Relaxed point defects in ScCuGe (Pnma)

Each is one defect in a periodic cell, named by the atoms that it adds and removes. Nearby atoms may have rearranged, and its site needn't be the most stable one. Unless it was free, the lattice is the bulk crystal's, which may come from another functional.

One Sc vacancy (Cu16Ge16Sc15), relaxed in r2SCAN:
47
Lattice="-6.634 0 7.3543 -6.634 0 -7.3543 6.634 -7.9767 0" pbc="T T T"
Cu -2.319 -4.951 -6.876
Sc -3.394 -2.989 -5.104
Ge -1.53 -4.978 -4.501
Ge -8.164 -1.005 -4.501
Cu -5.657 -0.995 -4.169
Cu -0.973 -6.98 -3.254
Cu -7.632 -3.006 -3.199
Cu -0.998 -2.977 -3.199
Ge 1.538 -6.98 -2.842
Ge -5.085 -2.995 -2.84
Sc -3.226 -4.993 -2.254
Sc -9.86 -0.989 -2.254
Sc -3.239 -0.978 -2.245
Sc -6.55 -5.032 -1.371
Sc 0.083 -4.99 -1.445
Sc -6.551 -0.992 -1.445
Ge -1.746 -6.98 -0.837
Ge 4.826 -6.98 -0.778
Ge -8.391 -2.988 -0.827
Ge -1.757 -2.994 -0.827
Cu -4.342 -6.98 -0.481
Cu 2.295 -6.98 -0.485
Cu -4.301 -2.992 -0.471
Cu -2.329 -4.989 0.464
Cu -8.963 -0.994 0.464
Cu -2.319 -1.032 0.478
Ge -4.878 -5 0.83
Ge 1.761 -4.983 0.825
Ge -11.512 -0.982 0.83
Ge -4.873 -1 0.825
Sc -0.084 -6.98 1.433
Sc -6.708 -2.993 1.437
Sc -0.074 -2.989 1.437
Sc -3.469 -6.98 2.23
Sc 3.314 -6.98 2.195
Sc -3.394 -2.994 2.25
Ge -1.562 -4.999 2.845
Ge -8.196 -0.984 2.845
Cu -5.657 -4.988 3.185
Cu 0.983 -4.983 3.215
Cu -5.651 -1 3.215
Cu -1.011 -6.98 4.17
Ge 1.565 -6.98 4.48
Ge -5.085 -2.988 4.514
Sc -3.239 -5.004 5.109
Sc -6.55 -0.951 5.984
Cu -4.301 -2.991 6.884
